Relaxed structures from a DFT study of interstitial O in a stack of amorphous Al2O3 between TiN(001) electrodes

They can include metastable forms and reference structures, such as a clean host or a free molecule. Learned potentials proposed many of the starting structures, and made any amorphous part.

A periodic cell (Al68N65O103Ti65), relaxed in r2SCAN:
301
Lattice="10.79 0 0 0 10.79 0 0.0712 -0.8978 25.9764" pbc="T T T"
N 6.661 0.213 0.029
N 8.278 2.703 0.018
Ti 10.255 3.086 0.018
Ti 5.482 6.483 0.039
Ti 9.496 7.311 0.039
N 0.819 7.686 0.007
N 9.108 9.337 0.019
Ti 8.682 0.602 0.052
Ti 2.056 1.421 0.08
N 7.46 6.898 0.054
Ti 2.871 8.143 0.079
Ti 7.11 8.97 0.108
Ti 0.335 9.688 0.103
Ti 4.629 10.622 0.077
Ti 4.141 1.891 2.042
Ti 1.649 3.551 2.044
N 3.728 3.961 2.027
N 1.234 5.614 2.05
Ti 3.309 6.03 1.997
Ti 6.641 0.239 2.13
N 8.712 0.638 2.127
Ti 10.777 1.064 2.101
N 2.065 1.47 2.087
N 6.217 2.304 2.063
Ti 8.287 2.716 2.121
N 10.362 3.129 2.074
Ti 5.804 4.378 2.08
N 7.871 4.786 2.087
Ti 9.94 5.19 2.079
N 5.388 6.453 2.084
Ti 7.455 6.855 2.132
N 9.536 7.271 2.117
Ti 0.834 7.672 2.114
N 2.897 8.106 2.098
Ti 4.976 8.533 2.077
N 7.049 8.942 2.104
N 0.412 9.76 2.125
Ti 2.483 10.178 2.074
N 4.561 10.607 2.093
Ti 9.126 9.342 2.154
N 6.642 0.227 4.223
Ti 8.722 0.644 4.232
N 10.783 1.058 4.197
Ti 2.07 1.473 4.171
N 4.15 1.891 4.173
Ti 6.228 2.304 4.199
N 8.3 2.717 4.203
Ti 10.366 3.144 4.182
N 1.653 3.552 4.176
Ti 3.731 3.965 4.169
N 5.805 4.378 4.173
Ti 7.874 4.79 4.219
N 9.953 5.207 4.191
Ti 1.25 5.628 4.197
N 3.311 6.035 4.174
Ti 5.372 6.447 4.177
N 7.466 6.866 4.22
Ti 9.54 7.27 4.226
N 0.82 7.69 4.22
Ti 2.9 8.103 4.174
N 4.975 8.525 4.173
Ti 7.053 8.943 4.228
Ti 0.414 9.76 4.203
N 2.485 10.184 4.177
Ti 4.553 10.61 4.182
N 9.124 9.354 4.252
N 3.731 3.961 6.245
N 4.559 -0.188 6.278
Ti 6.646 0.208 6.319
Ti 10.792 1.071 6.292
N 2.076 1.473 6.266
Ti 4.151 1.897 6.294
N 6.234 2.299 6.283
Ti 8.314 2.709 6.304
N 10.38 3.148 6.327
Ti 1.663 3.562 6.3
Ti 5.789 4.372 6.264
N 7.887 4.797 6.303
Ti 9.982 5.23 6.301
N 1.244 5.63 6.321
Ti 3.312 6.025 6.345
N 5.385 6.451 6.284
Ti 7.459 6.892 6.32
Ti 0.815 7.69 6.329
N 2.895 8.105 6.312
Ti 4.965 8.522 6.275
N 7.048 8.942 6.318
Ti 9.131 9.357 6.349
N 0.411 9.772 6.316
Ti 2.483 10.182 6.28
N 8.723 0.642 6.351
N 9.539 7.286 6.356
Ti 4.492 -0.243 8.307
Ti 2.015 1.403 8.286
Ti 6.321 2.361 8.308
Ti 3.824 3.927 8.263
Ti 7.884 4.752 8.324
Ti 5.38 6.456 8.312
Ti 8.828 0.684 8.407
N 10.803 1.096 8.4
N 4.167 1.879 8.448
Ti 10.302 3.193 8.402
N 5.823 4.365 8.375
N 9.957 5.245 8.396
Ti 1.221 5.695 8.356
Ti 9.536 7.256 8.426
Ti 2.908 8.173 8.407
N 4.954 8.525 8.365
Ti 6.974 8.938 8.364
Ti 0.469 9.759 8.386
N 2.482 10.198 8.402
N 6.646 0.235 8.488
N 8.328 2.725 8.473
N 1.664 3.565 8.456
N 7.41 6.857 8.506
N 0.816 7.692 8.53
N 9.138 9.351 8.526
N 3.356 6.01 8.578
O 3.603 3.799 10.337
O 4.631 -0.017 10.427
Al 6.637 0.172 10.402
O 2.228 1.595 10.426
Al 4.211 1.885 10.41
O 6.132 2.211 10.433
Al 1.693 3.432 10.366
O 6.858 9.035 10.411
O 0.324 9.947 10.378
O 10.678 3.604 10.508
Al 3.699 5.674 10.485
Al 7.3 6.774 10.46
O 8.592 0.29 10.605
O 7.878 4.929 10.572
O 5.452 6.349 10.568
O 8.992 7.41 10.554
O 2.882 8.24 10.56
O 1.74 5.795 10.815
Al 9.459 9.239 10.753
Al 1.254 0.319 11.255
Al 6.9 3.568 11.315
Al 1.373 7.603 11.277
Al 9.405 4.361 11.428
Al 3.801 9.487 11.412
O 8.434 2.875 11.925
O 10.676 8.202 11.991
Al 8.968 1.177 12.121
O 10.785 1.238 12.111
O 6.621 0.08 12.205
O 4.42 1.908 12.238
O 1.839 3.475 12.177
Al 6.754 8.993 12.189
O 3.818 5.626 12.298
O 7.155 7.112 12.322
O 2.475 10.328 12.307
O 4.996 8.739 12.505
O 8.532 9.173 12.502
O 6.134 4.511 12.626
Al 2.104 5.469 12.639
Al 5.477 6.309 12.55
Al 9.221 7.352 12.668
O 9.803 5.49 12.807
O 1.816 7.164 12.967
Al 3.193 2.732 13.06
Al 0.638 2.431 13.203
Al 5.587 0.965 13.262
O 8.908 0.606 13.852
O 2.06 1.665 13.896
O 6.5 2.139 14.125
Al 5.781 3.669 14.125
O 1.485 4.699 14.092
Al 2.69 -0.144 14.198
O 4.498 0.028 14.218
O 10.094 2.989 14.217
O 5.195 6.987 14.276
Al 1.483 8.208 14.326
Al 8.513 9.667 14.283
O 3.982 3.601 14.358
Al 4.847 8.863 14.428
Al 10.546 4.72 14.504
O 9.228 8.006 14.565
O 3.069 8.861 14.558
O 6.736 9.471 14.62
O 0.853 9.918 14.701
Al 9.04 1.655 15.3
O 6.252 4.749 15.44
Al 2.596 4.016 15.524
O 9.351 5.499 15.544
O 0.822 7.075 15.505
Al 4.887 5.944 15.609
O 3.16 5.645 15.895
O 2.631 0.536 16.036
Al 9.902 7.194 16.063
O 8.345 0.007 16.211
Al 0.934 0.068 16.166
O 0.898 4.039 16.201
Al 7.918 4.744 16.223
O 8.114 2.914 16.334
Al 6.435 10.148 16.308
O 10.557 1.427 16.371
O 4.932 9.114 16.371
O 5.785 1.063 16.687
Al 4.004 1.345 16.785
O 3.445 3.065 16.92
Al 1.765 6.207 16.912
O 5.107 6.521 17.236
O 9.866 8.659 17.199
Al 0.293 2.864 17.305
Al 6.817 2.281 17.451
Al 4.167 8.027 17.524
O 7.72 5.74 17.599
O 2.408 7.81 17.593
O 0.136 6.571 17.747
O 1.044 -0.59 17.824
Al 8.795 9.944 17.774
O 7.084 9.469 17.883
Al 0.718 8.4 18.084
O 6.001 3.665 18.183
Al 6.151 5.467 18.214
O 1.941 5.031 18.329
O 3.813 0.752 18.422
O 1.486 2.227 18.449
O 10.02 3.782 18.408
Al 2.802 3.518 18.613
Al 2.063 0.569 18.671
O 7.877 1.513 18.757
Al 0.157 5.298 19.038
O 4.765 8.123 19.188
Al 8.885 2.855 19.399
Al 6.31 8.921 19.361
O 9.284 9.973 19.528
O 5.457 5.529 19.835
O 0.464 8.333 19.852
O 9.623 6.182 20.035
O 5.692 1.923 20.125
O 3.705 3.356 20.122
O 5.738 -0.466 20.203
Al 4.296 0.736 20.217
Al 6.958 0.804 20.231
Al 5.679 3.699 20.173
O 7.749 3.886 20.22
O 7.528 8.013 20.202
Al 9.418 8.03 20.237
O 2.44 0.247 20.284
O 10.011 1.966 20.44
O 0.925 4.498 20.542
Al 4.549 6.894 20.499
O 2.801 6.812 20.629
Al 9.651 0.262 20.937
Al 8.668 5.131 21.097
Al 1.699 8.133 21.109
Al 0.23 3.099 21.441
O 7.977 0.369 21.587
Al 1.829 5.583 21.597
O 5.353 7.574 21.893
O 0.169 0.038 22.03
Al 2.015 0.403 21.985
O 3.948 1.111 21.994
Al 3.738 3.1 22.037
O 5.526 3.719 22.002
Al 7.279 7.697 21.989
O 9.178 8.181 22.004
O 1.711 2.358 22.069
O 9.744 4.135 22.092
O 7.484 5.92 22.094
O 2.397 9.348 22.098
O 0.866 6.949 22.164
O 3.153 4.837 22.427
Al 6.587 4.675 23.072
Al 10.384 7.63 23.195
Al 7.395 -0.21 23.284
O 6.837 8.815 23.358
Al 5.059 8.132 23.628
Al 4.405 0.878 23.786
O 6.194 0.966 23.816
Al 10.716 0.115 23.882
O 1.982 0.362 23.866
O 3.546 2.66 23.854
O 0.952 4.37 23.857
Al 9.832 4.475 23.878
Al 3.662 5.617 23.91
O 5.429 5.698 23.927
O 3.28 7.392 23.85
Al 2.459 9.191 23.898
O 4.29 9.769 23.904
O 8.96 -0.237 24.013
O 10.662 1.988 23.961
Al 1.598 2.644 23.951
O 7.978 4.039 23.968
O 9.68 6.276 24.003
O 0.517 8.96 23.983
N 3.364 5.156 25.712
N 4.22 0.965 25.822
N 5.124 7.703 25.78
N 10.848 0.123 25.93
Ti 6.359 1.4 25.943
N 1.721 2.611 25.898
Ti 3.881 3.049 25.943
N 5.87 3.481 25.905
Ti 7.872 3.866 25.939
N 9.975 4.279 25.874
Ti 1.25 4.779 25.941
N 2.529 9.261 25.888

A periodic cell (Al68N65O103Ti65), relaxed in r2SCAN:
301
Lattice="10.79 0 0 0 10.79 0 0.0712 -0.8978 25.9764" pbc="T T T"
N 6.681 0.215 0.042
N 8.296 2.706 0.036
Ti 10.274 3.089 0.034
N 0.837 7.687 0.031
N 9.127 9.338 0.042
Ti 8.702 0.606 0.068
Ti 2.069 1.425 0.092
Ti 5.502 6.489 0.051
N 7.481 6.898 0.075
Ti 9.518 7.308 0.057
Ti 2.889 8.142 0.094
Ti 7.13 8.97 0.126
Ti 0.349 9.688 0.119
Ti 4.652 10.624 0.086
N 3.747 3.966 2.044
Ti 3.328 6.03 2.026
Ti 6.663 0.24 2.146
N 8.733 0.638 2.15
Ti 10.794 1.064 2.113
N 2.084 1.475 2.094
Ti 4.159 1.9 2.055
N 6.238 2.307 2.076
Ti 8.311 2.72 2.143
N 10.382 3.131 2.096
Ti 1.665 3.555 2.062
Ti 5.825 4.385 2.098
N 7.893 4.789 2.108
Ti 9.959 5.197 2.106
N 1.254 5.616 2.075
N 5.41 6.454 2.103
N 9.557 7.273 2.148
Ti 0.85 7.67 2.131
N 2.917 8.107 2.11
Ti 5.003 8.529 2.082
N 7.071 8.944 2.127
N 0.43 9.761 2.146
Ti 2.501 10.181 2.104
N 4.582 10.608 2.093
Ti 7.48 6.857 2.154
Ti 9.15 9.34 2.179
N 6.666 0.232 4.24
N 0.014 1.061 4.223
Ti 2.084 1.493 4.165
N 4.172 1.898 4.183
Ti 6.251 2.308 4.218
N 8.323 2.719 4.226
Ti 10.389 3.138 4.211
N 1.675 3.557 4.2
Ti 3.754 3.971 4.182
N 5.828 4.38 4.196
Ti 7.899 4.795 4.244
N 9.976 5.208 4.223
Ti 1.267 5.629 4.227
N 3.334 6.038 4.196
Ti 5.399 6.454 4.204
N 7.49 6.868 4.25
Ti 2.927 8.093 4.184
N 5.001 8.527 4.188
Ti 0.424 9.764 4.227
N 2.507 10.19 4.166
Ti 4.59 10.614 4.174
Ti 8.745 0.644 4.26
Ti 9.568 7.277 4.272
N 0.844 7.692 4.267
Ti 7.077 8.943 4.258
N 9.147 9.356 4.287
Ti 2.514 10.202 6.211
N 4.59 -0.178 6.273
Ti 6.675 0.219 6.332
Ti 0.022 1.062 6.344
N 2.094 1.491 6.282
Ti 4.167 1.913 6.301
N 6.254 2.307 6.302
Ti 8.334 2.716 6.324
Ti 1.681 3.577 6.331
N 3.752 3.969 6.287
Ti 5.811 4.379 6.288
N 7.913 4.798 6.332
Ti 10.011 5.228 6.338
N 5.411 6.453 6.315
N 2.923 8.111 6.342
Ti 4.987 8.522 6.303
N 7.071 8.944 6.339
N 8.744 0.646 6.376
N 10.402 3.147 6.36
N 1.27 5.636 6.364
Ti 3.335 6.019 6.36
Ti 7.495 6.887 6.361
N 9.57 7.287 6.405
Ti 0.85 7.695 6.404
Ti 9.15 9.359 6.396
N 0.436 9.774 6.376
N 2.552 10.26 8.166
Ti 4.517 -0.21 8.306
Ti 2.039 1.44 8.336
Ti 6.315 2.365 8.326
Ti 3.837 3.943 8.34
Ti 8.824 0.697 8.433
N 5.848 4.367 8.399
Ti 7.914 4.747 8.355
N 9.977 5.24 8.433
Ti 1.247 5.662 8.431
Ti 5.415 6.442 8.354
Ti 2.987 8.182 8.435
N 4.988 8.541 8.414
Ti 6.966 8.942 8.367
Ti 0.528 9.8 8.421
N 6.655 0.239 8.502
N 0.039 1.057 8.51
N 4.18 1.888 8.454
N 8.335 2.724 8.486
Ti 10.333 3.17 8.466
N 1.676 3.572 8.478
N 3.385 6.006 8.533
Ti 9.569 7.241 8.455
N 7.467 6.867 8.586
N 9.131 9.346 8.584
N 0.854 7.712 8.789
O 2.137 9.711 10.329
O 4.651 -0.029 10.421
Al 6.557 0.268 10.44
O 2.214 1.597 10.416
Al 4.135 1.892 10.447
O 3.636 3.797 10.392
O 6.101 2.203 10.454
Al 1.686 3.546 10.463
O 10.611 3.538 10.504
Al 3.592 5.908 10.514
Al 7.318 6.743 10.523
O 7.044 9.031 10.489
O 8.485 0.374 10.599
O 7.857 4.919 10.594
O 5.471 6.345 10.598
O 3.109 7.709 10.606
Al 8.981 9.298 10.628
O 1.69 5.477 10.71
Al 1.245 8.192 10.738
O 9.084 7.376 10.813
O 10.732 9.538 10.884
Al 1.253 0.153 11.248
Al 6.837 3.581 11.33
Al 3.643 9.447 11.335
Al 9.369 4.319 11.442
O 8.37 2.873 11.956
O 10.766 1.132 12.08
Al 8.962 1.187 12.118
O 6.585 0.08 12.242
O 1.716 3.313 12.245
O 4.369 1.876 12.277
Al 6.71 9.034 12.306
O 3.633 5.858 12.357
O 7.096 7.109 12.396
O 2.496 -0.369 12.506
Al 1.872 5.854 12.492
Al 5.359 6.36 12.542
O 4.937 8.75 12.477
O 6.019 4.541 12.598
O 1.122 7.541 12.554
O 8.563 9.135 12.554
O 9.675 5.48 12.817
Al 8.951 7.247 12.754
Al 3.13 2.735 13.062
Al 0.624 2.27 13.208
Al 5.529 0.952 13.299
O 8.875 0.62 13.841
O 1.42 5.01 13.952
O 2.056 1.721 14.083
O 6.435 2.154 14.134
Al 5.734 3.689 14.1
O 10.093 2.961 14.167
Al 1.336 8.303 14.218
Al 2.69 -0.128 14.271
O 4.505 0.004 14.334
O 3.947 3.667 14.3
O 5.169 7.002 14.287
Al 8.53 9.682 14.325
Al 10.543 4.702 14.429
Al 4.762 8.832 14.405
O 2.978 8.784 14.489
O 9.215 7.96 14.554
O 6.73 9.429 14.564
O 0.754 9.959 14.716
Al 9.043 1.676 15.27
Al 2.596 4.045 15.445
O 6.249 4.756 15.415
O 9.37 5.468 15.527
O 0.832 7.157 15.471
Al 4.885 5.944 15.607
O 3.158 5.654 15.884
O 0.902 4.006 16.043
O 2.616 0.436 16.114
Al 9.917 7.16 16.062
O 8.356 -0.07 16.156
Al 0.886 0.069 16.193
Al 7.918 4.732 16.191
O 8.099 2.9 16.31
O 4.905 9.069 16.341
Al 6.404 10.107 16.264
O 10.531 1.44 16.368
O 5.792 1.027 16.684
Al 4.007 1.319 16.761
O 3.451 3.047 16.857
Al 1.774 6.246 16.861
Al 0.329 2.892 17.242
O 5.101 6.499 17.244
O 9.848 8.63 17.199
Al 6.807 2.267 17.434
Al 4.165 8.007 17.529
O 7.727 5.727 17.572
O 2.405 7.814 17.606
O 0.141 6.559 17.701
Al 8.777 9.915 17.759
O 0.993 -0.585 17.853
O 7.063 9.45 17.856
Al 0.707 8.401 18.076
O 6 3.654 18.173
O 1.915 4.993 18.247
Al 6.165 5.455 18.205
O 3.826 0.773 18.422
O 1.5 2.228 18.398
O 10.039 3.781 18.354
Al 2.072 0.568 18.648
Al 2.827 3.506 18.561
O 7.882 1.502 18.732
Al 0.164 5.289 19.001
O 4.77 8.119 19.189
Al 8.906 2.848 19.35
Al 6.314 8.92 19.354
O 9.269 9.962 19.518
O 5.48 5.526 19.831
O 0.464 8.316 19.845
O 9.632 6.171 20.01
O 5.704 1.923 20.129
O 3.71 3.366 20.097
O 5.75 -0.464 20.195
Al 4.305 0.741 20.21
Al 6.972 0.806 20.224
Al 5.682 3.697 20.164
O 7.779 3.875 20.196
O 7.53 8.006 20.198
Al 9.419 8.019 20.23
O 2.44 0.258 20.272
O 10.029 1.967 20.409
O 0.938 4.503 20.512
Al 4.564 6.887 20.497
O 2.812 6.808 20.613
Al 9.662 0.263 20.919
Al 8.686 5.118 21.085
Al 1.707 8.13 21.099
Al 0.245 3.101 21.41
O 7.993 0.376 21.582
Al 1.843 5.582 21.577
O 5.363 7.561 21.898
O 0.172 0.045 22.027
Al 2.021 0.403 21.978
O 3.954 1.114 21.99
Al 3.744 3.101 22.033
O 5.534 3.721 21.994
Al 7.289 7.687 21.987
O 9.189 8.164 21.999
O 1.716 2.366 22.069
O 9.772 4.136 22.092
O 7.501 5.908 22.088
O 2.4 9.346 22.093
O 0.881 6.943 22.158
O 3.159 4.838 22.424
Al 6.602 4.668 23.072
Al 10.399 7.624 23.194
Al 7.412 -0.208 23.282
O 6.849 8.816 23.35
Al 5.072 8.136 23.631
Al 4.419 0.881 23.788
O 6.209 0.965 23.822
Al 10.728 0.118 23.886
O 1.987 0.359 23.864
O 3.558 2.661 23.856
O 0.969 4.372 23.882
Al 9.851 4.474 23.884
Al 3.672 5.613 23.915
O 5.442 5.682 23.937
O 3.296 7.39 23.858
Al 2.469 9.192 23.901
O 4.3 9.771 23.906
O 8.973 -0.237 24.024
O 10.676 1.989 23.98
Al 1.609 2.648 23.958
O 7.996 4.041 23.978
O 9.7 6.277 24.018
O 0.527 8.954 23.99
N 3.38 5.158 25.724
N 4.238 0.967 25.831
N 5.143 7.703 25.788
N 0.074 0.122 25.944
N 1.739 2.611 25.91
N 5.889 3.482 25.923
N 9.992 4.281 25.892
N 2.544 9.26 25.895
Ti 6.379 1.401 25.954
Ti 3.898 3.051 25.958
Ti 7.892 3.868 25.955
Ti 1.265 4.775 25.96

A periodic cell (Al68N65O103Ti65), relaxed in r2SCAN:
301
Lattice="10.79 0 0 0 10.79 0 0.0712 -0.8978 25.9764" pbc="T T T"
N 6.676 0.225 0.045
N 8.292 2.718 0.036
Ti 10.274 3.1 0.033
Ti 5.498 6.497 0.041
Ti 9.511 7.324 0.041
N 0.837 7.698 0.03
N 9.124 9.352 0.043
Ti 8.697 0.616 0.062
Ti 2.072 1.421 0.088
N 7.478 6.913 0.065
Ti 2.896 8.158 0.085
Ti 7.122 8.985 0.123
Ti 0.354 9.698 0.106
Ti 4.637 10.626 0.084
N 3.741 3.986 2.041
Ti 3.326 6.054 2.018
Ti 6.652 0.262 2.146
N 8.726 0.662 2.141
Ti 10.794 1.083 2.115
N 2.078 1.494 2.104
Ti 4.15 1.916 2.056
N 6.229 2.327 2.074
Ti 8.304 2.741 2.139
N 10.377 3.153 2.093
Ti 1.662 3.575 2.059
Ti 5.819 4.405 2.098
N 7.886 4.812 2.102
Ti 9.953 5.219 2.101
N 1.249 5.638 2.067
N 5.405 6.477 2.095
Ti 7.471 6.881 2.144
N 9.551 7.297 2.135
Ti 0.849 7.697 2.13
N 2.912 8.13 2.112
Ti 4.99 8.553 2.09
N 7.062 8.966 2.122
N 0.427 9.782 2.142
Ti 2.497 10.2 2.086
N 4.574 10.63 2.106
Ti 9.143 9.365 2.175
Ti 4.56 -0.141 4.199
N 6.651 0.268 4.238
Ti 8.732 0.685 4.249
N 10.794 1.097 4.22
Ti 2.079 1.512 4.192
N 4.158 1.93 4.193
Ti 6.235 2.342 4.217
N 8.311 2.756 4.22
Ti 10.383 3.178 4.2
N 1.666 3.588 4.199
Ti 3.74 4.002 4.186
N 5.817 4.417 4.191
Ti 7.891 4.829 4.236
N 9.968 5.243 4.212
Ti 1.26 5.662 4.225
N 3.326 6.074 4.192
Ti 5.391 6.487 4.196
N 7.48 6.904 4.242
Ti 2.915 8.145 4.204
N 4.988 8.564 4.192
Ti 0.428 9.801 4.235
N 2.495 10.224 4.2
Ti 9.554 7.309 4.258
N 0.835 7.728 4.251
Ti 7.061 8.979 4.25
N 9.136 9.394 4.272
N 4.564 -0.132 6.299
Ti 6.648 0.269 6.331
Ti 10.799 1.121 6.329
N 2.08 1.529 6.304
Ti 4.149 1.959 6.319
N 6.237 2.356 6.297
Ti 8.32 2.77 6.316
Ti 1.668 3.618 6.334
N 3.739 4.017 6.273
Ti 5.801 4.428 6.28
N 7.902 4.848 6.333
Ti 9.997 5.27 6.32
N 1.26 5.682 6.35
N 5.403 6.504 6.31
N 2.91 8.162 6.325
Ti 4.979 8.573 6.301
N 7.058 8.993 6.339
N 0.418 9.825 6.34
Ti 2.486 10.243 6.314
N 8.725 0.701 6.359
N 10.39 3.198 6.361
Ti 3.332 6.075 6.357
Ti 7.482 6.934 6.359
N 9.556 7.335 6.376
Ti 0.834 7.743 6.373
Ti 9.135 9.415 6.368
Ti 4.49 -0.162 8.33
Ti 2.01 1.484 8.342
Ti 6.295 2.428 8.32
Ti 3.819 4.009 8.307
Ti 8.806 0.794 8.407
N 5.836 4.428 8.385
Ti 7.919 4.798 8.386
N 9.975 5.298 8.417
Ti 1.221 5.723 8.396
Ti 5.445 6.514 8.363
Ti 9.551 7.293 8.416
Ti 2.965 8.249 8.399
N 4.981 8.596 8.412
Ti 6.957 9.004 8.374
Ti 0.467 9.853 8.384
N 2.478 10.271 8.447
N 6.627 0.306 8.483
N 10.797 1.135 8.477
N 4.145 1.954 8.488
N 8.32 2.787 8.481
Ti 10.318 3.251 8.489
N 1.661 3.636 8.506
N 3.38 6.097 8.546
N 9.12 9.428 8.526
N 7.481 6.933 8.595
N 0.821 7.762 8.661
O 3.595 3.954 10.346
Al 6.597 0.303 10.41
O 6.078 2.285 10.435
Al 3.662 5.906 10.438
O 4.668 0.048 10.46
O 8.531 0.464 10.513
O 2.157 1.698 10.52
Al 4.179 1.985 10.455
Al 1.673 3.513 10.479
O 10.662 3.589 10.536
O 5.484 6.419 10.52
Al 7.458 6.736 10.541
O 2.864 8.279 10.502
O 7.088 9.21 10.486
Al 9.064 9.45 10.508
O 0.252 9.712 10.507
O 7.911 4.948 10.577
O 1.628 6.022 10.719
O 9.227 7.577 10.683
Al 1.077 7.94 10.711
Al 1.119 0.345 11.281
Al 6.873 3.67 11.284
Al 3.757 9.53 11.367
Al 9.558 4.087 11.828
O 8.264 2.828 11.991
O 10.569 1.083 12.13
Al 8.711 1.102 12.206
O 3.698 6.102 12.23
O 2.416 10.347 12.198
O 6.756 0.263 12.253
O 4.305 1.955 12.262
O 1.956 3.875 12.255
O 7.166 7.228 12.281
Al 6.818 9.074 12.348
Al 2.046 5.629 12.438
O 5.011 8.783 12.381
O 5.987 4.597 12.549
Al 5.458 6.463 12.465
O 0.473 7.977 12.477
O 8.722 9.325 12.509
Al 9.452 7.487 12.624
O 9.647 5.677 12.71
Al 2.966 2.721 13.051
Al 5.474 0.987 13.258
O 10.342 3.436 13.454
O 1.883 1.559 13.716
Al 0.106 1.785 13.752
O 1.252 6.019 13.894
O 9.069 0.803 14.038
Al 5.7 3.7 14.033
Al 2.525 -0.198 14.118
O 4.39 -0.065 14.132
O 6.327 2.148 14.167
Al 10.613 5.013 14.165
O 5.218 7.03 14.213
Al 1.204 8.145 14.181
O 2.882 8.72 14.226
O 3.897 3.579 14.298
Al 4.692 8.826 14.281
O 6.708 9.376 14.333
Al 8.564 9.652 14.341
O 9.32 7.998 14.568
O 0.737 10.018 14.666
O 6.33 4.732 15.346
O 9.478 5.419 15.485
O 10.813 1.877 15.611
Al 5.093 6.028 15.589
Al 2.976 3.964 15.726
Al 9.043 1.259 15.82
O 1.214 4.16 15.815
O 0.862 7.484 15.81
O 3.376 5.645 15.906
O 8.161 -0.36 15.99
O 2.563 0.519 15.955
Al 8.025 4.6 16.128
Al 0.784 0.071 16.244
Al 9.894 7.132 16.152
O 4.876 9.015 16.239
Al 6.406 9.99 16.242
O 8.099 2.748 16.389
O 5.785 0.928 16.652
Al 4.004 1.136 16.741
Al 1.838 6.12 16.815
O 3.648 2.917 16.981
Al 0.499 3.001 16.986
O 9.985 0.475 17.217
O 5.345 6.556 17.223
O 9.745 8.444 17.406
Al 6.72 2.205 17.475
O 7.856 5.584 17.519
Al 4.234 7.942 17.528
O 0.204 6.384 17.69
O 2.545 7.559 17.702
O 1.281 9.951 17.736
Al 8.895 9.947 17.804
Al 0.798 8.225 17.947
O 7.082 9.495 17.895
O 1.525 2.092 18.184
O 6.001 3.645 18.18
O 10.13 3.686 18.193
O 1.947 4.779 18.16
Al 6.3 5.426 18.207
O 3.834 0.571 18.398
Al 2.068 0.432 18.611
Al 2.835 3.342 18.605
O 7.833 1.445 18.741
Al 0.169 5.181 18.972
Al 8.977 2.762 19.21
O 4.817 8.12 19.186
Al 6.36 8.923 19.374
O 9.282 9.88 19.622
O 5.528 5.499 19.807
O 0.527 8.229 19.764
O 9.663 6.102 19.976
O 5.664 1.886 20.069
O 3.697 3.32 20.129
Al 5.67 3.665 20.127
O 7.873 3.808 20.109
Al 9.463 7.997 20.14
Al 4.296 0.673 20.21
Al 6.965 0.803 20.242
O 7.544 7.931 20.169
O 5.768 -0.498 20.278
O 2.402 0.346 20.271
O 10.064 1.934 20.359
O 0.966 4.44 20.475
Al 4.614 6.868 20.466
O 2.865 6.762 20.6
Al 9.664 0.243 20.924
Al 8.713 5.058 21.041
Al 1.734 8.088 21.039
Al 0.241 3.058 21.391
Al 1.877 5.546 21.526
O 7.999 0.416 21.603
O 5.393 7.524 21.888
O 9.223 8.112 21.948
O 0.167 0.061 22.049
Al 2.007 0.403 21.98
O 3.956 1.091 21.993
Al 3.757 3.072 22.037
O 5.558 3.687 21.965
Al 7.342 7.65 21.958
O 2.392 9.334 22.048
O 1.713 2.363 22.093
O 9.8 4.11 22.093
O 7.528 5.857 22.052
O 0.923 6.905 22.131
O 3.16 4.805 22.428
Al 6.613 4.651 23.047
Al 10.43 7.597 23.145
Al 7.417 -0.208 23.267
O 6.87 8.806 23.322
Al 5.09 8.148 23.583
Al 4.419 0.87 23.784
O 6.209 0.958 23.829
O 3.315 7.394 23.845
Al 10.727 0.119 23.888
O 1.993 0.336 23.864
O 3.567 2.646 23.86
O 0.975 4.38 23.914
Al 9.857 4.474 23.875
Al 3.678 5.614 23.899
O 5.449 5.651 23.928
Al 2.467 9.181 23.867
O 4.303 9.766 23.892
O 8.971 -0.235 24.03
O 10.681 1.993 23.997
Al 1.611 2.66 23.962
O 8.002 4.037 23.976
O 9.715 6.278 24.011
O 0.534 8.933 23.977
N 3.38 5.166 25.717
N 4.237 0.97 25.835
N 5.141 7.706 25.798
N 0.073 0.128 25.944
Ti 6.375 1.409 25.949
N 1.743 2.618 25.916
N 5.886 3.49 25.925
Ti 7.891 3.882 25.947
N 9.99 4.294 25.896
Ti 1.265 4.795 25.947
N 2.546 9.266 25.89
Ti 3.896 3.056 25.954
